Relaxed surfaces of NiAgSn2 (P-3m1)

Miller indices refer to the conventional cell with roughly a = 4.1 Å, c = 5.4 Å. A slab's termination, or an adsorbate's site, needn't be the most stable one. Unless it was free, the lattice is the bulk crystal's, which may come from another functional.

A (10-10) slab (4 Ag, 4 Ni and 8 Sn atoms), relaxed in r2SCAN:
16
Lattice="4.1065 0 0 0 5.4294 0 0 0 27.4398" pbc="T T F"
Sn 0 4.326 7.355
Ag 2.053 2.634 8.416
Ni 2.053 5.318 8.461
Sn 0 1.083 9.511
Sn 2.053 4.338 10.801
Ni 0 0.029 11.935
Ag 0 2.692 11.933
Sn 2.053 1.094 13.165
Sn 0 4.335 14.275
Ag 2.053 2.738 15.506
Ni 2.053 5.4 15.505
Sn 0 1.092 16.639
Sn 2.053 4.346 17.928
Ni 0 0.112 18.979
Ag 0 2.796 19.024
Sn 2.053 1.104 20.085

A (01-11) slab (10 Ag, 10 Ni and 20 Sn atoms), relaxed in r2SCAN:
40
Lattice="6.8075 0 0 2.4771 7.8304 0 0 0 29.2747" pbc="T T F"
Ag 4.973 7.035 7.837
Sn 7.541 6.284 8.022
Sn 6.032 2.366 8.445
Ni 2.615 7.824 8.748
Ni 8.032 3.905 8.812
Sn 2.199 1.624 9.075
Sn 3.327 5.237 9.075
Ag 4.642 0.56 10.114
Ag 5.903 4.722 10.102
Sn 1.562 3.808 11.345
Sn 2.874 7.709 11.253
Ni 2.502 1.379 11.65
Ni 3.712 5.269 11.652
Sn 4.636 2.842 11.984
Sn 5.842 6.765 12.071
Ag 7.135 2.015 13.21
Ag 8.387 5.997 13.206
Sn 2.882 1.243 14.205
Sn 4.114 5.158 14.217
Ni 4.956 2.745 14.605
Ni 6.191 6.65 14.669
Sn 5.788 0.322 15.069
Sn 7.033 4.237 15.058
Ag 2.76 3.398 16.068
Ag 4.012 7.38 16.065
Sn 5.305 2.63 17.204
Sn 6.511 6.553 17.291
Ni 6.168 0.186 17.625
Ni 7.435 4.126 17.623
Sn 2.777 5.587 17.93
Sn 1.466 1.685 18.022
Ag 4.028 1.005 19.16
Ag 5.244 4.673 19.173
Sn 7.82 4.158 20.199
Sn 8.948 7.77 20.199
Ni 1.725 1.571 20.527
Ni 3.115 5.49 20.463
Sn 5.115 7.029 20.829
Sn 3.606 3.111 21.253
Ag 6.174 2.36 21.437

A (01-12) slab (7 Ag, 7 Ni and 14 Sn atoms), relaxed in r2SCAN:
28
Lattice="4.1065 0 0 0 8.9481 0 0 0 27.6278" pbc="T T F"
Sn 2.053 1.577 7.166
Sn 2.053 7.381 7.338
Ni 0 0.026 7.377
Ag 2.053 4.605 7.498
Sn 0 4.377 9.432
Ag 0 7.253 9.444
Ni 2.053 2.788 9.476
Sn 0 1.183 9.623
Sn 2.053 7.265 11.47
Ag 2.053 1.198 11.685
Ni 0 5.658 11.662
Sn 2.053 4.049 11.793
Sn 0 1.123 13.702
Ag 0 4.006 13.814
Ni 2.053 8.48 13.814
Sn 0 6.89 13.926
Sn 2.053 3.964 15.835
Ag 2.053 6.815 15.943
Ni 0 2.355 15.966
Sn 2.053 0.748 16.158
Sn 0 6.829 18.005
Ag 0 0.76 18.184
Sn 0 3.636 18.196
Ni 2.053 5.225 18.152
Ag 2.053 3.408 20.13
Sn 2.053 0.631 20.29
Ni 0 7.987 20.251
Sn 2.053 6.436 20.462

A (0001) slab (6 Ag, 6 Ni and 12 Sn atoms), relaxed in r2SCAN:
24
Lattice="4.1065 0 0 0 7.1126 0 0 0 30.6883" pbc="T T F"
Ag 0 7.046 7.338
Sn 2.053 1.274 8.745
Sn 0 4.658 8.791
Ni 0 0.04 9.939
Ni 2.053 3.552 9.887
Sn 2.053 5.942 10.89
Sn 0 2.379 10.995
Ag 2.053 3.598 12.632
Ag 0 7.076 12.64
Sn 2.053 1.189 14.253
Sn 0 4.741 14.281
Ni 0 0.009 15.346
Ni 2.053 3.547 15.342
Sn 0 2.367 16.435
Sn 2.053 5.928 16.407
Ag 2.053 3.593 18.048
Ag 0 7.071 18.056
Sn 2.053 1.177 19.694
Sn 0 4.727 19.798
Ni 2.053 3.516 20.749
Ni 0 0.005 20.802
Sn 0 2.282 21.944
Sn 2.053 6.011 21.897
Ag 2.053 3.622 23.35

A (02-21) slab (14 Ag, 14 Ni and 28 Sn atoms), relaxed in r2SCAN:
56
Lattice="8.2129 0 0 -2.0532 11.4264 0 0 0 26.2288" pbc="T T F"
Sn -0.032 9.997 7.42
Sn 4.14 10.049 7.377
Ag 0.001 2.643 7.862
Ni -2.046 11.394 8.127
Ni 2.05 11.235 8.18
Sn 2.199 1.325 8.804
Sn 6.013 1.328 8.802
Sn 0.003 5.179 8.794
Ag 2.083 8.723 8.895
Sn 4.106 4.966 9.015
Ag 6.129 8.833 8.989
Ni 2.058 6.241 9.827
Ni 6.153 6.272 9.787
Ag 1.995 3.659 10.466
Ag 6.221 3.671 10.46
Sn 0.003 7.716 10.478
Sn 4.102 7.672 10.528
Sn 6.159 11.224 10.635
Sn 2.055 11.087 10.719
Ni 2.072 1.142 11.433
Ni 6.142 1.147 11.423
Sn -0.002 2.542 12.232
Sn 4.109 2.546 12.201
Sn 2.061 5.914 12.334
Sn 6.154 5.939 12.296
Ag 4.16 9.942 12.25
Ag -0.051 9.964 12.271
Ni 0.007 7.365 13.074
Ni 4.099 7.382 13.154
Sn 2.046 8.833 13.894
Sn 6.166 8.808 13.933
Sn 2.051 0.775 14.028
Sn 6.161 0.778 13.997
Ag -0.053 4.805 13.978
Ag 4.157 4.783 13.958
Ni 0.018 2.173 14.806
Ni 4.088 2.179 14.796
Sn 2.051 3.66 15.51
Sn 6.16 3.523 15.594
Sn 0.005 7.075 15.701
Sn 4.104 7.031 15.751
Ag 2.111 11.088 15.763
Ag 6.099 11.076 15.769
Ni 2.048 8.506 16.402
Ni 6.166 8.475 16.442
Ag 6.19 5.914 17.24
Sn 0.001 9.78 17.214
Ag 2.023 6.024 17.334
Sn 0.147 1.992 17.426
Sn 3.961 1.996 17.425
Sn 4.104 9.568 17.435
Ni 2.056 3.512 18.049
Ni 6.153 3.353 18.102
Ag 6.159 0.678 18.367
Sn 4.139 4.75 18.809
Sn -0.034 4.698 18.852
